Relaxed structures: Fm-3m ZrC(100) on F-43m ZnS(110)

11 cells of ZrC(100) on 6 of ZnS(110), with [013] along [1-10]; the film is strained by +3.2% and −2.7% in the plane and +0.0% along its normal. The learned potential PET-MAD placed the film on the substrate, for up to three pairs of terminations. DFT then relaxed up to 6 Å on each side of the interface, with the rest of the substrate held and the rest of the film rigid, and the same atoms of each slab alone.

The interface (55 C, 60 S, 60 Zn and 55 Zr atoms), relaxed in r2SCAN+rVV10:
230
Lattice="-7.595 0 0 -3.7975 -16.1114 0 0 0 43.2" pbc="T T F"
S -7.597 -11.991 7.203
S -3.799 -11.991 7.203
S -7.597 -6.62 7.203
S -3.799 -6.62 7.203
S -7.597 -1.25 7.203
S -3.799 -1.25 7.203
Zn -9.497 -13.044 7.769
Zn -5.699 -13.044 7.769
Zn -5.699 -7.673 7.769
Zn -1.902 -7.673 7.769
Zn -5.699 -2.303 7.769
Zn -1.902 -2.303 7.769
Zn -7.593 -10.745 9.144
Zn -3.796 -10.745 9.144
Zn -7.593 -5.375 9.144
Zn -3.796 -5.375 9.144
Zn -7.593 -0.004 9.144
Zn -3.796 -0.004 9.144
S -9.493 -14.768 9.245
S -5.695 -14.768 9.245
S -9.493 -9.398 9.245
S -5.695 -9.398 9.245
S -5.695 -4.027 9.245
S -1.898 -4.027 9.245
S -7.594 -12.064 11.102
S -3.796 -12.064 11.102
S -7.594 -6.694 11.102
S -3.796 -6.694 11.102
S -7.594 -1.323 11.102
S -3.796 -1.323 11.102
Zn -9.493 -13.416 11.151
Zn -5.695 -13.416 11.151
Zn -5.695 -8.045 11.151
Zn -1.898 -8.045 11.151
Zn -5.695 -2.675 11.151
Zn -1.898 -2.675 11.151
S -9.494 -14.769 13.022
S -5.696 -14.769 13.022
Zn -7.595 -10.741 13.022
Zn -3.798 -10.741 13.022
S -9.494 -9.398 13.022
S -5.696 -9.398 13.022
Zn -7.595 -5.37 13.022
Zn -3.798 -5.37 13.022
S -5.696 -4.028 13.022
S -1.899 -4.028 13.022
Zn -3.798 0 13.022
Zn 0 0 13.022
Zn -9.494 -13.426 14.921
Zn -5.696 -13.426 14.921
S -7.595 -12.084 14.921
S -3.797 -12.084 14.921
Zn -5.696 -8.056 14.921
Zn -1.899 -8.056 14.921
S -7.595 -6.713 14.921
S -3.797 -6.713 14.921
Zn -5.696 -2.685 14.921
Zn -1.899 -2.685 14.921
S -7.595 -1.343 14.921
S -3.798 -1.343 14.921
S -9.494 -14.769 16.82
S -5.696 -14.769 16.82
Zn -7.595 -10.741 16.82
Zn -3.798 -10.741 16.82
S -9.494 -9.398 16.82
S -5.696 -9.398 16.82
Zn -7.595 -5.37 16.82
Zn -3.798 -5.37 16.82
S -5.696 -4.028 16.82
S -1.899 -4.028 16.82
Zn -3.798 0 16.82
Zn 0 0 16.82
Zn -9.494 -13.426 18.718
Zn -5.696 -13.426 18.718
S -7.595 -12.084 18.718
S -3.797 -12.084 18.718
Zn -5.696 -8.056 18.718
Zn -1.899 -8.056 18.718
S -7.595 -6.713 18.718
S -3.797 -6.713 18.718
Zn -5.696 -2.685 18.718
Zn -1.899 -2.685 18.718
S -7.595 -1.343 18.718
S -3.798 -1.343 18.718
S -5.703 -9.455 20.523
S -9.475 -14.764 20.599
S -5.649 -14.803 20.611
S -9.437 -9.463 20.558
Zn -7.606 -5.314 20.584
Zn -3.767 -5.345 20.598
S -5.672 -4.029 20.639
S -1.909 -4.006 20.573
Zn -7.549 -10.812 20.666
Zn -3.775 -10.768 20.688
Zn -7.562 -0.041 20.668
Zn -3.792 -0.009 20.672
Zn -9.351 -8.047 22.349
Zn -5.831 -7.981 22.261
S -3.795 -6.889 22.31
Zn -9.391 -13.299 22.431
Zn -5.448 -13.459 22.489
Zn -2.099 -2.739 22.511
Zn -5.708 -2.648 22.471
S -7.378 -12.114 22.605
S -7.592 -6.515 22.554
S -7.704 -1.523 22.551
S -3.637 -11.96 22.683
S -3.889 -1.3 22.655
S -5.227 -9.273 24.028
S -9.688 -14.835 24.068
S -2.674 -4.329 24.055
S -5.687 -14.87 24.313
S -8.753 -9.133 24.289
Zn -7.707 -15.842 24.537
Zn -6.427 -11.134 24.51
Zn -3.141 -10.12 24.536
Zn -3.999 -6.459 24.52
Zn -7.392 -0.392 24.525
Zn -8.359 -5.441 24.567
S -6.074 -4.098 24.865
C -5.995 -11.305 26.536
C -4.135 -6.838 26.479
C -7.01 -0.979 26.515
C -8.63 -5.453 26.636
C -5.547 -3.909 26.613
C -7.678 -15.715 26.679
Zr -9.9 -14.863 26.699
Zr -6.76 -13.46 26.655
C -9.014 -12.697 26.714
Zr -8.248 -10.569 26.714
C -2.908 -9.887 26.68
Zr -5.103 -9.07 26.663
Zr -1.863 -7.636 26.653
Zr -6.432 -6.173 26.726
Zr -3.227 -4.62 26.669
Zr -7.852 -3.149 26.69
C -2.443 -2.403 26.729
Zr -4.686 -1.707 26.737
Zr -1.646 -0.26 26.738
C -4.459 -14.132 26.816
Zr -3.688 -12.039 26.789
C -7.243 -8.267 26.772
C -1.962 -7.603 28.928
C -3.312 -4.674 28.937
C -7.81 -3.198 28.935
C -4.732 -1.739 28.937
Zr -7.67 -15.639 29.003
C -9.879 -14.931 29.004
Zr -4.555 -14.196 29.02
C -6.793 -13.46 28.954
Zr -9.016 -12.728 29.026
C -3.697 -11.978 28.992
Zr -5.946 -11.264 29.025
C -8.165 -10.532 28.965
Zr -2.849 -9.796 28.99
C -5.059 -9.062 28.964
Zr -7.294 -8.349 29
Zr -4.163 -6.858 29.001
C -6.41 -6.113 28.955
Zr -8.677 -5.408 29.002
Zr -5.587 -3.943 28.969
Zr -2.461 -2.469 29.017
Zr -6.964 -0.988 29.022
C -1.6 -0.269 28.984
C -7.648 -15.654 31.338
Zr -9.892 -14.921 31.338
C -4.541 -14.189 31.338
Zr -6.785 -13.457 31.338
C -9.029 -12.724 31.338
Zr -3.678 -11.992 31.338
C -5.922 -11.26 31.338
Zr -8.166 -10.527 31.338
C -2.815 -9.795 31.338
Zr -5.059 -9.063 31.338
C -7.303 -8.33 31.338
Zr -1.952 -7.598 31.338
C -4.196 -6.866 31.338
Zr -6.44 -6.133 31.338
C -8.684 -5.401 31.338
Zr -3.333 -4.669 31.338
C -5.577 -3.936 31.338
Zr -7.821 -3.204 31.338
C -2.47 -2.472 31.338
Zr -4.714 -1.739 31.338
C -6.958 -1.007 31.338
Zr -1.607 -0.275 31.338
Zr -7.65 -15.652 33.654
C -9.895 -14.923 33.691
Zr -4.543 -14.188 33.654
C -6.787 -13.458 33.691
Zr -9.031 -12.723 33.654
C -3.68 -11.993 33.691
Zr -5.924 -11.258 33.654
C -8.168 -10.529 33.691
Zr -2.817 -9.794 33.654
C -5.061 -9.064 33.691
Zr -7.305 -8.329 33.654
C -1.954 -7.599 33.691
Zr -4.198 -6.864 33.654
C -6.442 -6.135 33.691
Zr -8.686 -5.4 33.654
C -3.335 -4.67 33.691
Zr -5.579 -3.935 33.654
C -7.823 -3.205 33.691
Zr -2.472 -2.47 33.654
C -4.716 -1.741 33.691
Zr -6.96 -1.006 33.654
C -1.609 -0.276 33.691
Zr -9.895 -14.922 35.941
Zr -6.788 -13.457 35.941
Zr -3.681 -11.992 35.941
Zr -8.169 -10.528 35.941
Zr -5.062 -9.063 35.941
Zr -1.955 -7.598 35.941
Zr -6.443 -6.134 35.941
Zr -3.336 -4.669 35.941
Zr -7.824 -3.204 35.941
Zr -4.717 -1.74 35.941
Zr -1.61 -0.275 35.941
C -7.649 -15.656 36.016
C -4.542 -14.192 36.016
C -9.03 -12.727 36.016
C -5.923 -11.262 36.016
C -2.816 -9.798 36.016
C -7.304 -8.333 36.016
C -4.197 -6.868 36.016
C -8.684 -5.404 36.016
C -5.577 -3.939 36.016
C -2.47 -2.474 36.016
C -6.958 -1.01 36.016

The strained slab of Fm-3m ZrC(100) alone (55 C and 55 Zr atoms), relaxed in r2SCAN+rVV10:
110
Lattice="-7.595 0 0 -3.7975 -16.1114 0 0 0 22.4" pbc="T T F"
C -7.584 -15.624 6.526
C -4.477 -14.159 6.526
C -8.965 -12.694 6.526
C -5.858 -11.23 6.526
C -2.751 -9.765 6.526
C -7.239 -8.3 6.526
C -4.132 -6.836 6.526
C -8.62 -5.371 6.526
C -5.513 -3.906 6.526
C -2.406 -2.441 6.526
C -6.894 -0.977 6.526
Zr -9.828 -14.89 6.587
Zr -6.721 -13.425 6.587
Zr -3.614 -11.961 6.587
Zr -8.102 -10.496 6.587
Zr -4.995 -9.031 6.587
Zr -1.888 -7.567 6.587
Zr -6.376 -6.102 6.587
Zr -3.269 -4.637 6.587
Zr -7.757 -3.173 6.587
Zr -4.65 -1.708 6.587
Zr -1.543 -0.243 6.587
C -9.828 -14.89 8.832
C -6.721 -13.425 8.832
C -3.614 -11.961 8.832
C -8.102 -10.496 8.832
C -4.995 -9.031 8.832
C -1.888 -7.567 8.832
C -6.376 -6.102 8.832
C -3.269 -4.637 8.832
C -7.757 -3.173 8.832
C -4.65 -1.708 8.832
C -1.543 -0.243 8.832
Zr -7.585 -15.622 8.869
Zr -4.478 -14.157 8.869
Zr -8.965 -12.693 8.869
Zr -5.858 -11.228 8.869
Zr -2.751 -9.763 8.869
Zr -7.239 -8.299 8.869
Zr -4.132 -6.834 8.869
Zr -8.62 -5.369 8.869
Zr -5.513 -3.905 8.869
Zr -2.406 -2.44 8.869
Zr -6.894 -0.975 8.869
C -7.584 -15.622 11.201
Zr -9.828 -14.89 11.201
C -4.477 -14.157 11.201
Zr -6.721 -13.425 11.201
C -8.965 -12.693 11.201
Zr -3.614 -11.96 11.201
C -5.858 -11.228 11.201
Zr -8.102 -10.496 11.201
C -2.751 -9.763 11.201
Zr -4.995 -9.031 11.201
C -7.239 -8.299 11.201
Zr -1.888 -7.566 11.201
C -4.132 -6.834 11.201
Zr -6.376 -6.102 11.201
C -8.62 -5.369 11.201
Zr -3.269 -4.637 11.201
C -5.513 -3.905 11.201
Zr -7.757 -3.172 11.201
C -2.406 -2.44 11.201
Zr -4.65 -1.708 11.201
C -6.894 -0.975 11.201
Zr -1.543 -0.243 11.201
Zr -7.586 -15.621 13.517
Zr -4.479 -14.156 13.517
Zr -8.967 -12.691 13.517
Zr -5.86 -11.227 13.517
Zr -2.753 -9.762 13.517
Zr -7.241 -8.297 13.517
Zr -4.134 -6.833 13.517
Zr -8.622 -5.368 13.517
Zr -5.515 -3.903 13.517
Zr -2.408 -2.439 13.517
Zr -6.896 -0.974 13.517
C -9.831 -14.891 13.554
C -6.724 -13.427 13.554
C -3.616 -11.962 13.554
C -8.104 -10.497 13.554
C -4.997 -9.033 13.554
C -1.89 -7.568 13.554
C -6.378 -6.103 13.554
C -3.271 -4.639 13.554
C -7.759 -3.174 13.554
C -4.652 -1.709 13.554
C -1.545 -0.244 13.554
Zr -9.831 -14.89 15.804
Zr -6.724 -13.425 15.804
Zr -3.617 -11.961 15.804
Zr -8.105 -10.496 15.804
Zr -4.998 -9.031 15.804
Zr -1.891 -7.567 15.804
Zr -6.379 -6.102 15.804
Zr -3.272 -4.638 15.804
Zr -7.76 -3.173 15.804
Zr -4.653 -1.708 15.804
Zr -1.546 -0.243 15.804
C -7.585 -15.625 15.879
C -4.478 -14.16 15.879
C -8.966 -12.695 15.879
C -5.859 -11.231 15.879
C -2.752 -9.766 15.879
C -7.24 -8.301 15.879
C -4.133 -6.837 15.879
C -8.621 -5.372 15.879
C -5.514 -3.907 15.879
C -2.406 -2.443 15.879
C -6.894 -0.978 15.879
